Relaxed surfaces of AlMn4B5 (Cmcm)

Miller indices refer to the conventional cell with roughly a = 3.0 Å, b = 40.4 Å, c = 3.0 Å. A slab's termination, or an adsorbate's site, needn't be the most stable one. Unless it was free, the lattice is the bulk crystal's, which may come from another functional.

A (010) slab with Al3B3Mn4 beyond the crystal's formula (Al8B28Mn24), relaxed in r2SCAN:
60
Lattice="2.9819 0 0 0 5.8937 0 0 0 43.8637" pbc="T T F"
Al 0.745 2.941 7.112
Al 0.745 5.887 7.112
Mn 2.236 1.464 8.704
Mn 2.236 4.411 8.704
B 0.745 0.011 9.415
B 0.745 2.957 9.415
B 2.236 0 10.362
B 2.236 2.947 10.362
Mn 0.745 1.482 11.049
Mn 0.745 4.429 11.049
Mn 2.236 0 12.64
Mn 2.236 2.947 12.64
B 0.745 1.477 13.319
B 0.745 4.424 13.319
B 2.236 1.469 14.277
B 2.236 4.416 14.277
Mn 0.745 0.008 14.962
Mn 0.745 2.955 14.962
Al 2.236 1.48 16.559
Al 2.236 4.426 16.559
Mn 0.745 0.007 18.173
Mn 0.745 2.954 18.173
B 2.236 1.481 18.838
B 2.236 4.428 18.838
B 0.745 1.482 19.75
B 0.745 4.428 19.75
Mn 2.236 0.009 20.638
Mn 2.236 2.956 20.638
B 0.745 1.482 21.493
B 0.745 4.429 21.493
B 2.236 1.483 22.371
B 2.236 4.429 22.371
Mn 0.745 0.008 23.226
Mn 0.745 2.955 23.226
B 2.236 1.483 24.114
B 2.236 4.43 24.114
B 0.745 1.484 25.026
B 0.745 4.431 25.026
Mn 2.236 0.01 25.69
Mn 2.236 2.957 25.69
Al 0.745 1.485 27.305
Al 0.745 4.432 27.305
Mn 2.236 0.01 28.902
Mn 2.236 2.957 28.902
B 0.745 1.495 29.587
B 0.745 4.442 29.587
B 2.236 1.487 30.545
B 2.236 4.434 30.545
Mn 0.745 0.018 31.224
Mn 0.745 2.964 31.224
Mn 2.236 1.482 32.815
Mn 2.236 4.429 32.815
B 0.745 0.018 33.502
B 0.745 2.965 33.502
B 2.236 0.007 34.448
B 2.236 2.954 34.448
Mn 0.745 1.5 35.16
Mn 0.745 4.447 35.16
Al 2.236 0.024 36.751
Al 2.236 2.971 36.751

A (010) slab with Al3BMn4 beyond the crystal's formula (Al14B56Mn48), relaxed in r2SCAN:
118
Lattice="2.9819 0 0 0 11.7875 0 0 0 43.8637" pbc="T T F"
Al 0.745 0.088 7.125
Al 0.745 5.784 7.11
Al 0.745 2.97 7.16
Mn 2.236 7.33 8.668
Mn 2.236 10.344 8.668
Mn 2.236 1.495 8.751
Mn 2.236 4.399 8.772
B 0.745 8.856 9.349
B 0.745 0.042 9.42
B 0.745 5.884 9.424
B 0.745 2.96 9.461
B 2.236 8.853 10.299
B 2.236 0.023 10.373
B 2.236 2.947 10.422
B 2.236 5.891 10.381
Mn 0.745 7.391 11.023
Mn 0.745 10.318 11.027
Mn 0.745 1.488 11.081
Mn 0.745 4.432 11.087
Mn 2.236 8.839 12.622
Mn 2.236 11.781 12.64
Mn 2.236 2.948 12.675
Mn 2.236 5.902 12.65
B 0.745 1.473 13.332
B 0.745 4.427 13.339
B 0.745 7.377 13.319
B 0.745 10.309 13.314
B 2.236 1.46 14.291
B 2.236 4.425 14.294
B 2.236 7.371 14.276
B 2.236 10.302 14.273
Mn 0.745 -0.001 14.965
Mn 0.745 2.954 14.98
Mn 0.745 5.91 14.972
Mn 0.745 8.849 14.961
Al 2.236 1.472 16.567
Al 2.236 4.431 16.568
Al 2.236 7.379 16.562
Al 2.236 10.316 16.561
Mn 0.745 0.004 18.179
Mn 0.745 2.953 18.177
Mn 0.745 5.903 18.179
Mn 0.745 8.848 18.179
B 2.236 1.479 18.843
B 2.236 4.427 18.843
B 2.236 7.375 18.843
B 2.236 10.32 18.843
B 0.745 1.48 19.753
B 0.745 4.428 19.753
B 0.745 7.375 19.754
B 0.745 10.321 19.755
Mn 2.236 0.008 20.643
Mn 2.236 2.955 20.642
Mn 2.236 5.903 20.642
Mn 2.236 8.85 20.643
B 0.745 1.481 21.497
B 0.745 4.428 21.496
B 0.745 7.375 21.497
B 0.745 10.321 21.498
B 2.236 1.481 22.375
B 2.236 4.428 22.374
B 2.236 7.375 22.375
B 2.236 10.322 22.376
Mn 0.745 0.007 23.23
Mn 0.745 2.954 23.229
Mn 0.745 5.9 23.229
Mn 0.745 8.847 23.23
B 2.236 1.482 24.118
B 2.236 4.429 24.117
B 2.236 7.374 24.117
B 2.236 10.322 24.118
B 0.745 1.484 25.029
B 0.745 4.43 25.029
B 0.745 7.375 25.029
B 0.745 10.323 25.029
Mn 2.236 0.01 25.695
Mn 2.236 2.958 25.693
Mn 2.236 5.901 25.692
Mn 2.236 8.847 25.693
Al 0.745 1.49 27.305
Al 0.745 4.434 27.311
Al 0.745 7.371 27.31
Al 0.745 10.319 27.303
Mn 2.236 0.008 28.892
Mn 2.236 2.963 28.906
Mn 2.236 5.901 28.91
Mn 2.236 8.84 28.9
B 0.745 1.502 29.58
B 0.745 4.448 29.598
B 0.745 7.378 29.596
B 0.745 10.325 29.578
B 2.236 1.49 30.539
B 2.236 10.323 30.533
B 2.236 4.44 30.558
B 2.236 7.372 30.552
Mn 0.745 0.015 31.196
Mn 0.745 2.968 31.231
Mn 0.745 5.911 31.25
Mn 0.745 8.848 31.221
Mn 2.236 1.475 32.791
Mn 2.236 4.432 32.845
Mn 2.236 7.359 32.849
Mn 2.236 10.318 32.785
B 0.745 0.015 33.449
B 0.745 2.94 33.498
B 0.745 8.858 33.49
B 0.745 5.896 33.573
B 2.236 0.002 34.411
B 2.236 8.865 34.448
B 2.236 2.92 34.452
B 2.236 5.894 34.523
Mn 0.745 1.467 35.12
Mn 0.745 10.351 35.099
Mn 0.745 4.406 35.204
Mn 0.745 7.419 35.203
Al 2.236 2.874 36.747
Al 2.236 11.78 36.711
Al 2.236 8.966 36.761

A (010) slab with Al5BMn2 beyond the crystal's formula (Al16B56Mn46), relaxed in r2SCAN:
118
Lattice="5.9638 0 0 2.9819 5.8937 0 0 0 43.8637" pbc="T T F"
Al 2.347 0.078 7.228
Al 5.104 0.078 7.228
Al 2.341 2.877 7.215
Al 5.11 2.877 7.214
Mn 6.707 1.475 8.699
Mn 3.726 4.429 8.725
Mn 6.708 4.412 8.732
B 2.227 2.925 9.449
B 5.224 2.926 9.449
B 5.206 5.875 9.456
B 8.208 5.875 9.455
B 3.725 0.032 10.324
B 3.725 2.91 10.309
B 0.743 0.009 10.393
B 6.707 2.919 10.39
Mn 2.268 1.461 11.02
Mn 5.183 1.461 11.02
Mn 2.257 4.405 11.073
Mn 5.194 4.406 11.073
Mn 3.725 0.002 12.641
Mn 6.707 2.94 12.641
Mn 3.725 2.951 12.648
Mn 0.743 0.007 12.651
B 2.234 1.472 13.315
B 5.216 1.472 13.315
B 5.216 4.419 13.327
B 8.198 4.419 13.328
B 3.725 1.477 14.282
B 6.707 1.478 14.279
B 3.725 4.423 14.287
B 6.707 4.422 14.283
Mn 2.234 2.939 14.965
Mn 5.217 2.94 14.965
Mn 5.218 5.888 14.968
Mn 8.197 5.888 14.968
Al 0.743 1.47 16.563
Al 3.725 1.47 16.563
Al 3.725 4.415 16.564
Al 6.707 4.415 16.564
Mn 2.234 2.942 18.177
Mn 5.216 2.942 18.177
Mn 5.216 5.889 18.177
Mn 8.198 5.889 18.177
B 0.743 1.469 18.842
B 3.725 1.468 18.842
B 3.725 4.416 18.842
B 6.707 4.416 18.842
B 2.234 1.468 19.753
B 5.216 1.468 19.753
B 2.234 4.415 19.753
B 5.216 4.415 19.753
Mn 3.725 2.941 20.642
Mn 6.707 2.94 20.641
Mn 3.725 5.887 20.641
Mn 6.707 5.887 20.642
B 2.234 1.468 21.496
B 5.216 1.468 21.496
B 2.234 4.415 21.496
B 5.216 4.415 21.496
B 0.743 1.467 22.373
B 3.725 1.467 22.373
B 3.725 4.414 22.373
B 6.707 4.414 22.373
Mn 2.234 2.942 23.228
Mn 5.216 2.942 23.227
Mn 5.216 5.889 23.228
Mn 8.198 5.888 23.228
B 0.743 1.468 24.117
B 3.725 1.468 24.117
B 3.725 4.414 24.117
B 6.707 4.414 24.117
B 2.234 1.467 25.028
B 5.216 1.467 25.027
B 2.234 4.413 25.027
B 5.216 4.413 25.027
Mn 3.725 2.94 25.692
Mn 6.707 2.94 25.692
Mn 3.725 5.887 25.692
Mn 6.707 5.887 25.692
Al 2.234 1.466 27.306
Al 5.216 1.465 27.306
Al 2.234 4.414 27.305
Al 5.216 4.414 27.305
Mn 3.727 2.941 28.901
Mn 6.706 2.941 28.901
Mn 3.726 5.889 28.904
Mn 6.706 5.889 28.904
B 2.234 1.457 29.59
B 5.216 1.458 29.587
B 2.234 4.406 29.583
B 5.216 4.407 29.586
B 3.725 4.409 30.542
B 6.707 4.409 30.542
B 0.743 1.464 30.554
B 3.725 1.464 30.554
Mn 2.234 2.928 31.218
Mn 5.216 2.933 31.228
Mn 5.216 5.889 31.228
Mn 8.198 5.878 31.221
Mn 3.758 1.474 32.849
Mn 6.674 1.474 32.849
Mn 3.703 4.424 32.797
Mn 6.729 4.424 32.796
B 2.234 0.016 33.479
B 2.234 2.926 33.476
B 5.216 2.903 33.545
B 5.216 0.025 33.56
B 0.751 0.01 34.42
B 3.717 0.01 34.42
B 3.715 2.954 34.413
B 6.717 2.954 34.414
Mn 2.235 4.4 35.144
Mn 5.216 4.417 35.137
Mn 2.234 1.46 35.17
Al 3.838 2.857 36.641
Al 6.595 2.857 36.641
Al 0.638 0.059 36.655
Al 3.832 0.058 36.654
